Relaxed structures from a DFT study of Hf on Mo's site at the 1/2⟨111⟩ edge dislocation in Mo (Im-3m)

They can include metastable forms and reference structures, such as a clean host or a free molecule. Learned potentials proposed many of the starting structures, and made any amorphous part.

The defect in the dipole's cell (HfMo608), relaxed in PBEsol with the first 427 atoms held:
609
Lattice="39.4671 0 0 0.48 30.9928 -2.5555 0 0 7.6665" pbc="T T T"
Mo 0.737 15.525 -1.279
Mo 3.352 15.666 -1.283
Mo 16.553 15.688 -1.271
Mo 5.978 15.79 -1.285
Mo 13.926 15.808 -1.269
Mo 8.623 15.868 -1.281
Mo 11.278 15.875 -1.274
Mo 29.684 19.533 -1.282
Mo 27.104 19.623 -1.289
Mo 32.266 19.604 -1.273
Mo 24.531 19.795 -1.278
Mo 34.839 19.768 -1.281
Mo 37.435 19.928 -1.289
Mo 21.933 19.953 -1.27
Mo 0.596 20.058 -1.292
Mo 19.305 20.083 -1.265
Mo 3.249 20.169 -1.292
Mo 16.651 20.191 -1.264
Mo 5.921 20.255 -1.288
Mo 8.605 20.305 -1.281
Mo 11.294 20.31 -1.274
Mo 13.979 20.27 -1.267
Mo 27.971 24.166 -1.327
Mo 25.057 24.304 -1.307
Mo 22.265 24.427 -1.293
Mo 37.087 24.398 -1.264
Mo 19.516 24.539 -1.283
Mo 39.84 24.508 -1.276
Mo 3.116 24.606 -1.279
Mo 16.776 24.633 -1.279
Mo 5.853 24.684 -1.278
Mo 8.585 24.732 -1.278
Mo 11.314 24.739 -1.277
Mo 14.043 24.704 -1.277
Mo 28.253 28.445 -1.284
Mo 31.094 28.434 -1.273
Mo 33.944 28.545 -1.273
Mo 25.401 28.574 -1.285
Mo 22.545 28.731 -1.287
Mo 36.798 28.696 -1.271
Mo 39.632 28.833 -1.274
Mo 19.711 28.874 -1.284
Mo 2.982 28.958 -1.275
Mo 16.897 29.002 -1.282
Mo 5.782 29.067 -1.276
Mo 8.563 29.141 -1.276
Mo 14.105 29.103 -1.283
Mo 11.332 29.156 -1.281
Mo 31.349 24.154 -1.236
Mo 34.287 24.279 -1.249
Mo 7.921 9.15 -0.061
Mo 0.536 0.027 -0.001
Mo 17.433 0.123 -0.001
Mo 3.369 0.162 -0.002
Mo 6.193 0.287 -0.003
Mo 14.602 0.259 -0.001
Mo 8.998 0.365 -0.001
Mo 11.792 0.355 -0.001
Mo 37.024 4.211 -0.005
Mo 0.342 4.321 -0.009
Mo 3.151 4.448 -0.015
Mo 6.005 4.602 -0.018
Mo 14.806 4.567 0.015
Mo 11.882 4.737 0
Mo 8.942 4.756 -0.001
Mo 36.887 8.604 0.007
Mo 39.581 8.703 0.005
Mo 2.783 8.817 0
Mo 5.402 8.957 -0.021
Mo 10.372 9.237 0.008
Mo 36.768 13.08 0.011
Mo 39.395 13.207 0.009
Mo 2.541 13.349 0.006
Mo 5.145 13.5 0.004
Mo 7.76 13.626 0.002
Mo 13.021 13.609 -0.001
Mo 10.391 13.67 0
Mo 34.056 17.456 -0.006
Mo 36.662 17.604 -0.008
Mo 39.271 17.75 -0.011
Mo 2.426 17.883 -0.013
Mo 18.353 17.864 0.012
Mo 5.066 17.995 -0.012
Mo 15.719 17.981 0.014
Mo 7.724 18.072 -0.007
Mo 10.396 18.096 0.002
Mo 13.065 18.064 0.01
Mo 28.889 21.777 -0.039
Mo 31.322 21.8 0.047
Mo 26.404 21.953 -0.046
Mo 33.816 21.99 0.031
Mo 23.836 22.123 -0.01
Mo 36.407 22.143 0.001
Mo 21.19 22.253 0.002
Mo 39.064 22.264 -0.007
Mo 2.286 22.367 -0.008
Mo 15.813 22.448 0.007
Mo 18.508 22.36 0.006
Mo 4.986 22.452 -0.007
Mo 7.693 22.509 -0.004
Mo 10.401 22.529 0.001
Mo 13.109 22.507 0.004
Mo 30.154 26.221 -0.002
Mo 27.205 26.314 -0.014
Mo 33.105 26.345 0.016
Mo 24.314 26.489 -0.017
Mo 35.979 26.508 0.014
Mo 21.483 26.634 -0.013
Mo 38.8 26.642 0.008
Mo 2.124 26.756 0.004
Mo 18.688 26.756 -0.007
Mo 4.898 26.854 0.002
Mo 7.657 26.924 0.001
Mo 10.407 26.95 0
Mo 13.156 26.926 -0.003
Mo 15.914 26.857 -0.004
Mo 32.944 30.681 0
Mo 35.763 30.797 -0.001
Mo 38.594 30.931 -0.001
Mo 12.836 9.119 0.058
Mo 4.847 6.682 1.25
Mo 7.726 6.818 1.226
Mo 26.007 24.257 1.242
Mo 36.157 2.006 1.274
Mo 38.969 2.127 1.272
Mo 2.33 2.26 1.269
Mo 5.179 2.408 1.269
Mo 8.033 2.543 1.271
Mo 13.721 2.477 1.281
Mo 10.875 2.571 1.279
Mo 36.044 6.367 1.277
Mo 38.785 6.46 1.275
Mo 2.066 6.567 1.267
Mo 14.068 6.742 1.31
Mo 11.056 6.852 1.3
Mo 35.934 10.801 1.29
Mo 38.594 10.906 1.29
Mo 1.764 11.03 1.288
Mo 4.369 11.178 1.281
Mo 6.945 11.353 1.271
Mo 12.107 11.42 1.286
Mo 9.524 11.462 1.274
Mo 35.846 15.293 1.283
Mo 38.463 15.43 1.279
Mo 1.608 15.573 1.275
Mo 4.225 15.71 1.271
Mo 6.857 15.822 1.271
Mo 14.804 15.772 1.287
Mo 9.509 15.879 1.276
Mo 12.163 15.86 1.284
Mo 30.546 19.54 1.279
Mo 27.963 19.579 1.267
Mo 25.39 19.734 1.272
Mo 33.125 19.651 1.282
Mo 35.701 19.825 1.271
Mo 22.803 19.905 1.283
Mo 20.184 20.042 1.288
Mo 38.308 19.973 1.265
Mo 1.477 20.097 1.264
Mo 4.138 20.201 1.263
Mo 14.872 20.248 1.29
Mo 17.538 20.157 1.291
Mo 6.814 20.276 1.27
Mo 9.502 20.311 1.276
Mo 12.19 20.302 1.284
Mo 29.027 24.149 1.255
Mo 32.351 24.185 1.327
Mo 35.228 24.321 1.302
Mo 23.188 24.387 1.257
Mo 38.007 24.436 1.286
Mo 1.288 24.542 1.279
Mo 20.43 24.503 1.27
Mo 4.029 24.635 1.277
Mo 17.689 24.604 1.276
Mo 6.765 24.704 1.276
Mo 9.495 24.739 1.278
Mo 12.223 24.732 1.278
Mo 14.953 24.684 1.278
Mo 29.2 28.429 1.274
Mo 26.354 28.522 1.272
Mo 32.042 28.46 1.282
Mo 34.896 28.595 1.284
Mo 23.495 28.68 1.269
Mo 37.745 28.743 1.284
Mo 20.653 28.828 1.27
Mo 1.106 28.876 1.282
Mo 3.917 28.997 1.28
Mo 17.833 28.961 1.272
Mo 6.712 29.097 1.28
Mo 12.255 29.145 1.275
Mo 15.033 29.074 1.272
Mo 9.486 29.154 1.278
Mo 37.95 4.246 2.55
Mo 1.275 4.361 2.545
Mo 4.096 4.495 2.539
Mo 6.971 4.659 2.537
Mo 6.254 9.014 2.521
Mo 8.748 9.203 2.507
Mo 34.926 17.504 2.549
Mo 37.531 17.654 2.547
Mo 0.676 17.796 2.544
Mo 3.303 17.923 2.542
Mo 5.95 18.025 2.544
Mo 29.695 21.763 2.547
Mo 27.233 21.879 2.495
Mo 24.703 22.072 2.538
Mo 0.491 22.3 2.548
Mo 3.185 22.398 2.547
Mo 5.887 22.475 2.549
Mo 25.269 26.432 2.539
Mo 22.421 26.589 2.541
Mo 19.617 26.718 2.547
Mo 1.48 0.072 2.554
Mo 4.312 0.206 2.554
Mo 15.544 0.216 2.554
Mo 7.13 0.321 2.553
Mo 12.727 0.331 2.556
Mo 9.93 0.373 2.554
Mo 35.176 4.148 2.552
Mo 12.871 4.684 2.567
Mo 9.923 4.78 2.555
Mo 37.787 8.635 2.562
Mo 1.008 8.739 2.56
Mo 3.665 8.86 2.552
Mo 13.665 9.045 2.599
Mo 11.18 9.222 2.593
Mo 37.646 13.12 2.566
Mo 0.801 13.253 2.564
Mo 3.409 13.399 2.561
Mo 6.015 13.547 2.559
Mo 13.892 13.569 2.553
Mo 8.635 13.652 2.557
Mo 11.269 13.661 2.556
Mo 32.312 17.377 2.552
Mo 19.227 17.82 2.566
Mo 16.6 17.945 2.569
Mo 13.952 18.041 2.567
Mo 8.614 18.086 2.55
Mo 11.287 18.092 2.56
Mo 32.148 21.854 2.614
Mo 34.668 22.046 2.574
Mo 22.076 22.214 2.556
Mo 37.289 22.186 2.553
Mo 19.405 22.326 2.561
Mo 16.712 22.421 2.562
Mo 8.596 22.52 2.553
Mo 11.304 22.526 2.557
Mo 14.012 22.491 2.56
Mo 31.135 26.246 2.554
Mo 28.195 26.261 2.554
Mo 34.071 26.401 2.572
Mo 36.924 26.555 2.568
Mo 39.732 26.682 2.562
Mo 3.05 26.791 2.558
Mo 16.837 26.826 2.55
Mo 5.819 26.882 2.557
Mo 8.574 26.938 2.556
Mo 11.323 26.948 2.554
Mo 14.074 26.907 2.552
Mo 33.881 30.716 2.556
Mo 36.706 30.841 2.555
Mo 39.539 30.976 2.555
Mo 34.292 1.935 3.829
Mo 37.092 2.045 3.829
Mo 0.443 2.17 3.827
Mo 3.277 2.308 3.824
Mo 14.674 2.425 3.839
Mo 6.132 2.458 3.825
Mo 8.98 2.568 3.826
Mo 11.822 2.555 3.837
Mo 36.957 6.397 3.832
Mo 0.233 6.494 3.828
Mo 2.987 6.605 3.816
Mo 5.788 6.724 3.801
Mo 8.73 6.847 3.791
Mo 36.823 10.834 3.845
Mo 39.476 10.945 3.845
Mo 2.636 11.076 3.842
Mo 5.231 11.236 3.833
Mo 7.805 11.399 3.826
Mo 12.967 11.376 3.841
Mo 10.387 11.468 3.835
Mo 34.094 15.213 3.839
Mo 36.719 15.337 3.837
Mo 39.334 15.478 3.833
Mo 2.48 15.62 3.828
Mo 15.679 15.732 3.841
Mo 5.101 15.752 3.825
Mo 7.739 15.848 3.828
Mo 13.045 15.837 3.841
Mo 10.394 15.881 3.835
Mo 28.822 19.548 3.825
Mo 31.406 19.565 3.838
Mo 26.245 19.673 3.825
Mo 33.982 19.707 3.835
Mo 23.668 19.852 3.836
Mo 36.566 19.879 3.825
Mo 21.06 19.999 3.843
Mo 39.184 20.016 3.82
Mo 2.362 20.134 3.819
Mo 18.423 20.121 3.846
Mo 5.028 20.23 3.821
Mo 15.762 20.221 3.846
Mo 7.709 20.293 3.827
Mo 10.398 20.313 3.834
Mo 13.085 20.288 3.841
Mo 30.25 24.149 3.846
Mo 26.979 24.205 3.786
Mo 24.119 24.346 3.808
Mo 21.346 24.466 3.824
Mo 38.925 24.473 3.838
Mo 2.202 24.575 3.833
Mo 18.602 24.572 3.83
Mo 4.942 24.661 3.832
Mo 7.675 24.72 3.832
Mo 10.405 24.741 3.833
Mo 13.133 24.72 3.833
Mo 15.864 24.66 3.832
Mo 30.148 28.426 3.835
Mo 27.305 28.478 3.828
Mo 32.991 28.498 3.837
Mo 24.448 28.627 3.825
Mo 35.848 28.646 3.84
Mo 21.598 28.781 3.825
Mo 38.689 28.789 3.839
Mo 2.045 28.918 3.836
Mo 18.771 28.919 3.827
Mo 4.851 29.034 3.835
Mo 15.964 29.04 3.828
Mo 7.638 29.122 3.835
Mo 13.179 29.128 3.829
Mo 10.409 29.159 3.832
Mo 12.106 6.833 3.881
Mo 33.33 24.232 3.87
Mo 36.161 24.359 3.853
Mo 2.425 0.117 5.11
Mo 5.254 0.248 5.109
Mo 16.488 0.17 5.109
Mo 8.065 0.348 5.109
Mo 13.663 0.298 5.111
Mo 10.86 0.369 5.109
Mo 36.099 4.179 5.106
Mo 38.878 4.283 5.103
Mo 2.211 4.403 5.099
Mo 5.047 4.546 5.093
Mo 13.843 4.626 5.127
Mo 7.948 4.712 5.099
Mo 10.895 4.772 5.108
Mo 38.685 8.668 5.117
Mo 1.898 8.776 5.114
Mo 4.54 8.907 5.101
Mo 7.095 9.082 5.061
Mo 9.574 9.234 5.087
Mo 35.888 13.042 5.121
Mo 38.521 13.163 5.121
Mo 1.672 13.3 5.119
Mo 4.277 13.45 5.115
Mo 14.762 13.523 5.107
Mo 6.886 13.59 5.114
Mo 12.146 13.64 5.111
Mo 9.513 13.667 5.112
Mo 33.185 17.413 5.106
Mo 35.794 17.554 5.105
Mo 38.4 17.703 5.101
Mo 1.55 17.84 5.099
Mo 17.478 17.906 5.124
Mo 4.184 17.96 5.098
Mo 14.837 18.013 5.123
Mo 6.836 18.051 5.101
Mo 9.504 18.094 5.109
Mo 12.177 18.081 5.118
Mo 28.059 21.819 5.053
Mo 30.495 21.768 5.135
Mo 25.558 22.018 5.081
Mo 35.532 22.096 5.119
Mo 22.958 22.17 5.108
Mo 38.174 22.226 5.106
Mo 1.388 22.334 5.103
Mo 20.299 22.291 5.116
Mo 4.085 22.426 5.103
Mo 17.611 22.392 5.118
Mo 6.79 22.494 5.105
Mo 9.499 22.527 5.11
Mo 12.207 22.519 5.113
Mo 14.913 22.471 5.117
Mo 29.181 26.228 5.112
Mo 32.129 26.291 5.121
Mo 26.233 26.372 5.093
Mo 23.365 26.541 5.095
Mo 35.029 26.457 5.126
Mo 37.864 26.6 5.121
Mo 1.196 26.72 5.116
Mo 20.548 26.677 5.101
Mo 3.974 26.824 5.113
Mo 17.761 26.792 5.105
Mo 6.739 26.905 5.112
Mo 9.491 26.947 5.111
Mo 12.239 26.94 5.108
Mo 14.993 26.884 5.107
Mo 32.009 30.654 5.112
Mo 34.821 30.755 5.111
Mo 37.65 30.886 5.111
Mo 12.011 9.179 5.168
Mo 32.975 21.922 5.159
Mo 6.746 6.771 6.35
Mo 35.223 1.969 6.385
Mo 38.03 2.085 6.383
Mo 1.385 2.214 6.382
Mo 4.227 2.357 6.38
Mo 15.628 2.372 6.396
Mo 7.084 2.505 6.384
Mo 12.77 2.521 6.391
Mo 9.927 2.575 6.386
Mo 37.871 6.428 6.387
Mo 1.149 6.53 6.381
Mo 3.913 6.644 6.367
Mo 13.098 6.794 6.433
Mo 9.837 6.851 6.375
Mo 37.71 10.868 6.401
Mo 0.888 10.987 6.401
Mo 3.505 11.125 6.396
Mo 6.089 11.297 6.385
Mo 13.826 11.325 6.396
Mo 8.665 11.438 6.381
Mo 11.248 11.452 6.396
Mo 34.971 15.251 6.394
Mo 37.592 15.383 6.391
Mo 19.164 15.55 -1.276
Mo 28.756 4.047 0.002
Mo 26.006 4.083 0.005
Mo 31.504 4.06 -0.003
Mo 34.256 4.12 -0.004
Mo 23.236 4.172 0.001
Mo 20.453 4.278 0.006
Mo 17.65 4.409 0.013
Mo 26.084 8.507 0.03
Mo 28.781 8.474 -0.006
Mo 31.482 8.481 -0.003
Mo 34.187 8.527 0.004
Mo 23.354 8.578 0.006
Mo 20.659 8.673 0.003
Mo 17.993 8.785 -0.002
Mo 15.365 8.927 0.017
Mo 28.789 12.915 -0.003
Mo 31.463 12.919 0.003
Mo 26.126 12.969 -0.009
Mo 34.123 12.977 0.008
Mo 23.472 13.054 -0.018
Mo 20.842 13.182 -0.013
Mo 18.23 13.322 -0.007
Mo 15.63 13.475 -0.004
Mo 28.803 17.341 -0.002
Mo 26.179 17.433 0
Mo 31.437 17.351 -0.003
Mo 23.573 17.577 0.002
Mo 20.968 17.73 0.007
Mo 30.147 30.625 0
Mo 27.348 30.667 -0.002
Mo 24.531 30.78 0
Mo 21.695 30.922 -0.002
Mo 27.823 1.847 1.279
Mo 30.59 1.845 1.276
Mo 25.041 1.925 1.281
Mo 33.365 1.904 1.274
Mo 22.237 2.03 1.282
Mo 19.418 2.168 1.283
Mo 16.578 2.317 1.285
Mo 25.12 6.305 1.277
Mo 27.864 6.26 1.271
Mo 30.584 6.26 1.273
Mo 33.312 6.297 1.275
Mo 22.37 6.387 1.284
Mo 19.637 6.494 1.286
Mo 16.882 6.612 1.297
Mo 27.894 10.707 1.265
Mo 30.576 10.692 1.274
Mo 33.261 10.727 1.283
Mo 25.2 10.762 1.264
Mo 22.522 10.851 1.268
Mo 19.882 10.959 1.268
Mo 17.265 11.095 1.271
Mo 14.68 11.265 1.281
Mo 27.912 15.147 1.27
Mo 30.566 15.125 1.278
Mo 25.268 15.227 1.267
Mo 33.216 15.182 1.283
Mo 22.644 15.363 1.27
Mo 20.034 15.502 1.276
Mo 17.424 15.644 1.283
Mo 26.97 8.493 2.536
Mo 29.68 8.472 2.543
Mo 24.237 8.552 2.511
Mo 27.008 12.937 2.547
Mo 24.347 13.029 2.536
Mo 21.715 13.141 2.539
Mo 19.098 13.275 2.546
Mo 18.377 0.073 2.554
Mo 29.671 4.047 2.554
Mo 24.153 4.134 2.555
Mo 26.919 4.073 2.559
Mo 32.42 4.076 2.552
Mo 21.381 4.237 2.558
Mo 18.586 4.361 2.566
Mo 15.76 4.51 2.571
Mo 32.382 8.492 2.557
Mo 21.552 8.64 2.55
Mo 35.09 8.55 2.56
Mo 18.877 8.746 2.555
Mo 16.233 8.876 2.563
Mo 29.68 12.908 2.553
Mo 32.35 12.932 2.561
Mo 35.007 13.008 2.565
Mo 16.497 13.423 2.551
Mo 29.682 17.334 2.554
Mo 27.051 17.391 2.555
Mo 24.441 17.528 2.558
Mo 21.838 17.68 2.561
Mo 28.283 30.643 2.554
Mo 31.076 30.635 2.555
Mo 25.473 30.738 2.554
Mo 22.641 30.874 2.555
Mo 28.743 1.843 3.833
Mo 25.97 1.893 3.837
Mo 31.513 1.858 3.83
Mo 23.175 1.993 3.837
Mo 20.358 2.12 3.839
Mo 17.527 2.266 3.84
Mo 26.049 6.255 3.81
Mo 28.769 6.256 3.826
Mo 31.492 6.269 3.831
Mo 34.222 6.317 3.831
Mo 23.287 6.356 3.831
Mo 20.546 6.452 3.835
Mo 17.806 6.573 3.849
Mo 28.786 10.696 3.823
Mo 31.471 10.698 3.834
Mo 34.154 10.748 3.841
Mo 23.414 10.82 3.816
Mo 26.106 10.768 3.799
Mo 20.759 10.926 3.819
Mo 18.135 11.045 3.826
Mo 15.538 11.204 3.832
Mo 28.794 15.127 3.827
Mo 31.451 15.136 3.834
Mo 26.146 15.195 3.823
Mo 23.518 15.315 3.824
Mo 20.903 15.456 3.83
Mo 18.294 15.597 3.837
Mo 15.014 6.694 3.86
Mo 19.324 0.026 5.109
Mo 25.081 4.104 5.114
Mo 27.843 4.051 5.115
Mo 30.587 4.051 5.108
Mo 33.338 4.096 5.107
Mo 22.304 4.199 5.112
Mo 19.522 4.319 5.12
Mo 16.707 4.458 5.126
Hf 25.16 8.527 5.104
Mo 27.917 8.482 5.106
Mo 30.575 8.474 5.107
Mo 33.29 8.508 5.113
Mo 22.411 8.61 5.103
Mo 35.988 8.576 5.117
Mo 19.772 8.708 5.109
Mo 17.107 8.829 5.114
Mo 14.512 8.982 5.139
Mo 27.902 12.929 5.106
Mo 30.571 12.91 5.111
Mo 25.235 12.998 5.096
Mo 33.238 12.952 5.118
Mo 22.588 13.105 5.093
Mo 19.969 13.227 5.1
Mo 17.363 13.372 5.105
Mo 30.559 17.335 5.109
Mo 27.926 17.361 5.109
Mo 25.309 17.477 5.112
Mo 22.706 17.63 5.115
Mo 20.099 17.774 5.119
Mo 29.215 30.63 5.111
Mo 26.411 30.698 5.109
Mo 23.587 30.827 5.11
Mo 20.748 30.969 5.11
Mo 29.669 1.837 6.387
Mo 26.897 1.868 6.391
Mo 32.437 1.878 6.385
Mo 24.11 1.957 6.392
Mo 21.303 2.078 6.393
Mo 18.474 2.216 6.395
Mo 24.191 6.3 6.411
Mo 26.951 6.269 6.389
Mo 29.68 6.25 6.389
Mo 32.401 6.282 6.385
Mo 35.135 6.34 6.388
Mo 21.462 6.423 6.396
Mo 18.723 6.533 6.398
Mo 15.953 6.653 6.413
Mo 26.994 10.722 6.381
Mo 29.684 10.697 6.387
Mo 32.365 10.709 6.39
Mo 24.296 10.818 6.395
Mo 35.047 10.773 6.399
Mo 21.641 10.882 6.379
Mo 19.008 11.001 6.378
Mo 16.401 11.147 6.386
Mo 29.682 15.124 6.385
Mo 27.028 15.167 6.379
Mo 32.334 15.155 6.393
Mo 24.392 15.27 6.378
Mo 21.775 15.404 6.383

The defect in the perfect supercell (HfMo215), relaxed in PBEsol with the first 40 atoms held:
216
Lattice="21.6841 0 0 10.8421 19.9182 3.8332 0 0 7.6665" pbc="T T T"
Mo 13.553 0 0
Mo 14.456 0 2.556
Mo 14.456 8.853 2.556
Mo 9.035 13.279 2.556
Mo 11.746 13.279 2.556
Mo 14.456 13.279 2.556
Mo 17.167 13.279 2.556
Mo 13.553 2.213 3.833
Mo 13.553 6.639 3.833
Mo 13.553 11.066 3.833
Mo 21.684 15.492 3.833
Mo 24.395 15.492 3.833
Mo 27.105 15.492 3.833
Mo 12.649 0 5.111
Mo 12.649 8.853 5.111
Mo 9.939 13.279 5.111
Mo 12.649 13.279 5.111
Mo 15.36 13.279 5.111
Mo 18.07 13.279 5.111
Mo 23.491 17.705 5.111
Mo 26.202 17.705 5.111
Mo 11.746 11.066 6.389
Mo 14.456 11.066 6.389
Mo 19.877 15.492 6.389
Mo 22.588 15.492 6.389
Mo 25.298 15.492 6.389
Mo 28.009 15.492 6.389
Mo 13.553 8.853 7.667
Mo 10.842 13.279 7.667
Mo 13.553 13.279 7.667
Mo 16.263 13.279 7.667
Mo 24.395 17.705 7.667
Mo 12.649 11.066 8.944
Mo 15.36 11.066 8.944
Mo 20.781 15.492 8.944
Mo 23.491 15.492 8.944
Mo 26.202 15.492 8.944
Mo 28.912 15.492 8.944
Mo 22.588 17.705 10.222
Mo 25.298 17.705 10.222
Mo 10.844 -0.001 0
Mo 16.261 -0.001 0.001
Mo 1.792 2.173 1.301
Mo 4.526 2.204 1.28
Mo 7.24 2.202 1.281
Mo 9.941 2.214 1.275
Mo 12.651 2.212 1.278
Mo 15.358 2.212 1.279
Mo 18.067 2.212 1.279
Mo 20.772 2.209 1.283
Mo 4.526 6.65 1.279
Mo 7.239 6.648 1.28
Mo 12.652 6.641 1.278
Mo 15.358 6.641 1.279
Mo 18.068 6.641 1.28
Mo 20.771 6.645 1.283
Mo 23.476 6.679 1.301
Mo 0.902 -0.001 2.554
Mo 11.746 0 2.555
Mo 3.639 4.426 2.594
Mo 6.337 4.426 2.555
Mo 9.04 4.426 2.552
Mo 11.748 4.426 2.555
Mo 14.455 4.426 2.556
Mo 17.165 4.427 2.556
Mo 19.869 4.427 2.566
Mo 22.581 4.427 2.568
Mo 6.329 8.858 2.558
Mo 9.04 8.856 2.556
Mo 11.747 8.853 2.555
Mo 17.164 8.855 2.557
Mo 19.874 8.858 2.555
Mo 22.586 8.855 2.554
Mo 25.305 8.863 2.56
Mo 22.588 13.28 2.556
Mo 28.009 13.28 2.556
Mo 2.711 2.202 3.834
Mo 5.435 2.203 3.83
Mo 8.137 2.21 3.831
Mo 10.845 2.213 3.832
Mo 16.261 2.213 3.835
Mo 18.968 2.211 3.836
Mo 21.671 2.205 3.839
Mo 5.435 6.648 3.829
Mo 8.138 6.642 3.831
Mo 10.845 6.64 3.832
Mo 16.26 6.64 3.835
Mo 18.969 6.643 3.836
Mo 21.671 6.65 3.838
Mo 24.395 6.651 3.834
Mo 8.135 11.068 3.834
Mo 10.844 11.066 3.834
Mo 16.261 11.067 3.833
Mo 18.972 11.069 3.833
Mo 21.682 11.074 3.834
Mo 24.395 11.066 3.834
Mo 27.108 11.073 3.833
Mo 10.841 15.49 3.833
Mo 13.553 15.49 3.833
Mo 16.264 15.49 3.834
Mo 18.974 15.491 3.834
Mo 29.816 15.492 3.833
Mo 13.553 19.907 3.834
Mo 16.27 19.908 3.839
Mo 18.978 19.914 3.833
Mo 29.813 19.915 3.834
Mo 4.519 -0.002 5.114
Mo 9.941 -0.002 5.11
Mo 15.359 0 5.112
Mo 4.524 4.426 5.1
Mo 7.237 4.426 5.102
Mo 9.941 4.426 5.111
Mo 12.652 4.426 5.111
Mo 15.358 4.426 5.112
Mo 18.066 4.427 5.115
Mo 20.769 4.427 5.114
Mo 23.468 4.427 5.074
Mo 7.232 8.857 5.112
Mo 9.942 8.855 5.11
Mo 15.359 8.853 5.112
Mo 18.065 8.857 5.111
Mo 20.777 8.86 5.109
Mo 23.485 8.864 5.107
Mo 26.204 8.854 5.114
Mo 7.229 13.281 5.112
Mo 20.78 13.28 5.111
Mo 23.492 13.282 5.111
Mo 26.201 13.281 5.112
Mo 9.938 17.703 5.112
Mo 12.649 17.702 5.112
Mo 15.361 17.701 5.112
Mo 18.074 17.701 5.112
Mo 20.782 17.703 5.111
Mo 28.91 17.703 5.111
Mo 3.63 2.174 6.367
Mo 6.335 2.208 6.384
Mo 9.039 2.211 6.388
Mo 11.748 2.212 6.388
Mo 14.455 2.212 6.389
Mo 17.165 2.213 6.392
Mo 19.868 2.205 6.388
Mo 22.58 2.203 6.389
Mo 6.334 6.644 6.384
Mo 9.039 6.641 6.388
Mo 11.748 6.641 6.388
Mo 14.454 6.641 6.389
Mo 17.165 6.639 6.392
Mo 22.58 6.649 6.387
Mo 19.866 6.651 6.387
Mo 25.314 6.68 6.367
Mo 6.326 11.068 6.388
Mo 9.037 11.068 6.389
Mo 17.165 11.068 6.389
Mo 19.873 11.07 6.389
Mo 22.586 11.07 6.389
Mo 25.299 11.069 6.389
Mo 9.034 15.49 6.388
Mo 11.746 15.49 6.389
Mo 14.456 15.489 6.389
Mo 17.167 15.491 6.389
Mo 14.463 19.907 6.394
Mo 17.171 19.911 6.392
Mo 19.882 19.914 6.39
Mo 28.006 19.916 6.39
Mo 30.715 19.914 6.389
Hf 2.711 4.427 7.668
Mo 5.474 4.425 7.667
Mo 8.133 4.427 7.664
Mo 10.849 4.426 7.666
Mo 13.553 4.426 7.667
Mo 16.258 4.427 7.668
Mo 18.974 4.426 7.67
Mo 21.632 4.428 7.668
Mo 5.429 8.862 7.67
Mo 8.135 8.856 7.666
Mo 10.845 8.854 7.666
Mo 16.261 8.854 7.667
Mo 18.97 8.857 7.667
Mo 21.678 8.863 7.662
Mo 24.395 8.865 7.667
Mo 8.132 13.279 7.667
Mo 18.973 13.28 7.666
Mo 21.684 13.281 7.666
Mo 24.394 13.281 7.667
Mo 27.106 13.281 7.667
Mo 10.839 17.698 7.668
Mo 13.553 17.705 7.667
Mo 16.266 17.697 7.666
Mo 18.976 17.702 7.667
Mo 21.686 17.704 7.667
Mo 27.104 17.705 7.666
Mo 29.813 17.703 7.667
Mo 9.941 6.639 8.942
Mo 7.232 11.07 8.944
Mo 9.941 11.067 8.944
Mo 18.068 11.068 8.945
Mo 20.78 11.068 8.945
Mo 23.491 11.069 8.945
Mo 26.203 11.07 8.944
Mo 9.939 15.491 8.944
Mo 12.649 15.488 8.945
Mo 15.36 15.491 8.945
Mo 18.071 15.49 8.945
Mo 12.643 19.909 8.941
Mo 18.073 19.913 8.945
Mo 28.908 19.915 8.945
Mo 31.619 19.913 8.943
Mo 19.876 13.281 10.221
Mo 25.298 13.283 10.221
Mo 11.745 17.701 10.223
Mo 14.457 17.702 10.222
Mo 17.167 17.703 10.222
Mo 19.879 17.703 10.222
Mo 28.007 17.704 10.222
Mo 30.716 17.701 10.223
Mo 32.518 19.909 11.497
